Relaxed crystal structures

AlCr4Se8 (F-43m), relaxed in r2SCAN:
{"group": "F-43m", "cell": {"a": 10.41}, "sites": [["Al", "4a", 0, 0, 0], ["Cr", "16e", 0.3824, 0.3824, 0.3824], ["Se", "16e", 0.1334, 0.1334, 0.1334], ["Se", "16e", 0.6201, 0.6201, 0.6201]]}

CrTiSe2 (P-3m1), relaxed in r2SCAN:
{"group": "P-3m1", "cell": {"a": 3.707, "c": 6.284}, "sites": [["Cr", "1a", 0, 0, 0], ["Ti", "1b", 0, 0, 0.5], ["Se", "2d", "1/3", "2/3", 0.252]]}

Cr2SeS (P-6m2), relaxed in r2SCAN:
{"group": "P-6m2", "cell": {"a": 3.632, "c": 6.072}, "sites": [["Cr", "2g", 0, 0, 0.237], ["S", "1c", "1/3", "2/3", 0], ["Se", "1f", "2/3", "1/3", 0.5]]}

CrSe (Fm-3m), relaxed in r2SCAN:
{"group": "Fm-3m", "cell": {"a": 5.32}, "sites": [["Cr", "4a", 0, 0, 0], ["Se", "4b", 0.5, 0.5, 0.5]]}

Fe2AlSe4 (P-3m1), relaxed in r2SCAN:
{"group": "P-3m1", "cell": {"a": 3.761, "c": 13.16}, "sites": [["Al", "1a", 0, 0, 0], ["Fe", "2d", "1/3", "2/3", 0.2904], ["Se", "2d", "1/3", "2/3", 0.1041], ["Se", "2d", "1/3", "2/3", 0.6351]]}

MgCr3Se4 (Pm-3m), relaxed in r2SCAN:
{"group": "Pm-3m", "cell": {"a": 5.36}, "sites": [["Mg", "1a", 0, 0, 0], ["Cr", "3c", 0, 0.5, 0.5], ["Se", "1b", 0.5, 0.5, 0.5], ["Se", "3d", 0.5, 0, 0]]}

Cs2Cr3Se4 (Cm), relaxed in r2SCAN:
{"group": "Cm", "cell": {"a": 6.499, "b": 15.687, "c": 6.26, "beta": 120.52}, "sites": [["Cs", "4b", 0, 0.173, 0], ["Cr", "2a", 0.003, 0, 0.5234], ["Cr", "2a", 0.4851, 0, 0.9952], ["Cr", "2a", 0.5138, 0, 0.5085], ["Se", "4b", 0.1727, 0.3905, 0.3348], ["Se", "4b", 0.3301, 0.1097, 0.6569]]}

CsCr3Se4 (P6/mmm), relaxed in r2SCAN:
{"group": "P6/mmm", "cell": {"a": 6.105, "c": 7.504}, "sites": [["Cs", "1b", 0, 0, 0.5], ["Cr", "3f", 0.5, 0, 0], ["Se", "4h", "1/3", "2/3", 0.2318]]}

AlCr3S4 (Pm-3m), relaxed in r2SCAN:
{"group": "Pm-3m", "cell": {"a": 5.068}, "sites": [["Al", "1a", 0, 0, 0], ["Cr", "3c", 0, 0.5, 0.5], ["S", "1b", 0.5, 0.5, 0.5], ["S", "3d", 0.5, 0, 0]]}
